Relaxed surfaces of AlCd2AgTe4 (I-4)

Miller indices refer to the conventional cell with roughly a = 6.4 Å, c = 12.8 Å. A slab's termination, or an adsorbate's site, needn't be the most stable one. Unless it was free, the lattice is the bulk crystal's, which may come from another functional.

A (102) slab (5 Ag, 5 Al, 10 Cd and 20 Te atoms), relaxed in r2SCAN with the first 8 atoms held:
40
Lattice="6.4051 0 0 0 18.136 0 0 0 23.6728" pbc="T T F"
Te 1.527 0.049 11.734
Te 1.715 4.628 11.833
Ag 3.203 2.272 11.85
Al 3.203 6.806 11.85
Te 1.676 8.957 11.895
Cd 3.203 11.34 11.85
Te 1.488 13.59 11.939
Cd 3.203 15.874 11.85
Te 1.466 4.543 6.949
Te 1.677 13.484 6.95
Te 1.451 9.288 7.164
Te 1.318 18.108 7.358
Ag 2.572 6.865 7.849
Cd 2.764 2.358 7.958
Al 2.692 11.362 7.962
Cd 2.775 15.815 7.966
Cd 0.169 4.64 9.391
Ag 0.315 13.581 9.372
Te 4.765 11.455 9.489
Cd 6.371 9.01 9.559
Te 4.993 15.865 9.621
Al 6.358 18.133 9.591
Te 4.959 2.215 9.679
Te 4.66 6.761 9.651
Te 4.801 6.991 13.953
Te 4.803 2.233 14.137
Cd 6.356 4.641 14.084
Te 4.961 11.348 14.079
Al 6.367 13.594 14.151
Te 4.844 15.76 14.164
Cd 0.118 18.011 14.215
Ag 0.391 9.144 14.407
Al 2.758 2.303 15.662
Cd 2.739 6.916 15.801
Cd 2.706 11.303 15.785
Ag 2.623 15.89 15.776
Te 1.248 13.614 16.388
Te 1.552 4.431 16.466
Te 1.642 0.204 16.562
Te 1.525 9.072 16.913

A (102) slab (10 Ag, 10 Al, 20 Cd and 40 Te atoms), relaxed in r2SCAN with the first 32 atoms held:
80
Lattice="6.4051 0 0 0 36.272 0 0 0 25.735" pbc="T T F"
Te 1.527 0.049 11.734
Te 1.527 18.185 11.734
Te 1.715 4.628 11.833
Te 1.715 22.764 11.833
Ag 3.203 2.272 11.85
Al 3.203 6.806 11.85
Te 1.676 8.957 11.895
Cd 3.203 11.34 11.85
Te 1.488 13.59 11.939
Cd 3.203 15.874 11.85
Ag 3.203 20.408 11.85
Al 3.203 24.942 11.85
Te 1.676 27.093 11.895
Cd 3.203 29.476 11.85
Te 1.488 31.726 11.939
Cd 3.203 34.01 11.85
Te 4.729 6.855 14.001
Te 4.729 24.991 14.001
Cd 0 0.01 14.117
Cd 0 4.544 14.117
Ag 0 9.078 14.117
Te 4.917 11.433 14.1
Al 0 13.612 14.117
Cd 0 18.146 14.117
Cd 0 22.68 14.117
Ag 0 27.214 14.117
Te 4.917 29.569 14.1
Al 0 31.748 14.117
Te 4.69 2.26 14.206
Te 4.879 15.763 14.162
Te 4.69 20.396 14.206
Te 4.879 33.899 14.162
Te 1.465 4.572 6.966
Te 1.67 13.487 6.973
Te 1.633 31.715 6.968
Te 1.47 9.295 7.128
Te 1.348 27.549 7.112
Te 1.316 0.027 7.342
Te 1.28 18.115 7.347
Ag 2.581 6.892 7.858
Cd 2.77 2.402 7.979
Al 2.706 11.368 7.951
Cd 2.753 15.851 7.958
Al 2.63 29.6 7.972
Cd 2.782 34.033 7.964
Cd 2.429 20.634 8.21
Ag 3.048 25.895 8.247
Cd 0.577 22.376 9.148
Cd 0.157 4.659 9.403
Ag 0.286 13.585 9.382
Ag 0.266 31.694 9.399
Cd 0.008 9.021 9.537
Te 4.772 11.439 9.494
Te 4.736 29.553 9.459
Al 6.367 0.014 9.586
Te 4.969 15.849 9.619
Al 6.307 18.136 9.577
Te 4.9 20.332 9.632
Cd 6.351 27.057 9.588
Te 4.991 34.016 9.616
Te 4.963 2.225 9.696
Te 4.67 6.781 9.661
Te 4.844 24.665 9.721
Ag 2.639 34.019 15.743
Al 2.665 2.284 15.766
Cd 2.624 6.942 15.806
Cd 2.642 11.375 15.787
Cd 2.624 29.401 15.765
Cd 2.655 24.94 15.86
Ag 2.79 16.088 16.035
Al 2.967 20.315 16.183
Te 1.3 13.753 16.364
Te 1.253 31.758 16.375
Te 1.535 0.151 16.513
Te 1.496 4.432 16.555
Te 1.547 22.466 16.606
Te 1.31 9.132 16.668
Te 1.319 27.164 16.651
Te 1.115 18.359 16.768
Te 3.879 18.394 17.707

A (110) slab (3 Ag, 3 Al, 6 Cd and 12 Te atoms), relaxed in r2SCAN with the first 8 atoms held:
24
Lattice="7.8559 0 0 -2.6337 7.4013 0 0 0 25.8832" pbc="T T F"
Te 3.865 2.782 11.729
Ag 3.928 0 11.862
Cd -1.317 3.701 11.862
Te -1.348 6.528 11.995
Al 0 0 14.127
Cd 2.611 3.701 14.127
Te 2.724 6.556 14.099
Te -0.041 2.638 14.154
Te -1.473 6.564 6.955
Te 3.808 2.938 7.408
Cd 3.463 0.236 7.909
Ag 6.233 4.092 8.029
Cd -2.557 7.3 9.374
Al 2.615 3.717 9.536
Te 0.143 2.784 9.654
Te 2.611 6.353 9.669
Te -1.358 6.397 16.241
Cd 3.915 0.024 16.363
Te 3.99 2.874 16.557
Ag -1.014 3.546 16.592
Cd 7.502 0.323 18.03
Al 2.207 3.935 18.058
Te 2.456 6.405 18.825
Te 0.099 2.888 19.077

A (103) slab (3 Ag, 3 Al, 6 Cd and 12 Te atoms), relaxed in r2SCAN with the first 10 atoms held:
24
Lattice="6.4051 0 0 -3.2026 11.5547 0 0 0 24.6292" pbc="T T F"
Ag 0 2.686 10.313
Te 4.917 4.999 10.758
Al 0 7.132 11.202
Te -1.527 9.232 11.668
Cd 3.203 0.023 12.092
Te 1.488 2.212 12.62
Cd 3.203 4.469 12.981
Te 1.527 6.758 13.321
Ag 3.203 8.915 13.871
Te 1.715 11.228 14.316
Te -1.609 10.308 7.138
Te 1.513 2.977 7.916
Al 2.618 0.701 8.31
Te 1.276 7.541 8.954
Cd 2.67 5.157 9.104
Cd 3.195 9.635 9.301
Te 4.739 0.493 9.799
Al -0.01 1.84 14.777
Cd -0.51 6.771 15.145
Te 4.974 4.05 15.191
Cd -0.587 10.834 15.908
Ag 2.999 2.896 16.452
Te -1.981 8.532 16.476
Te 1.046 1.31 17.107
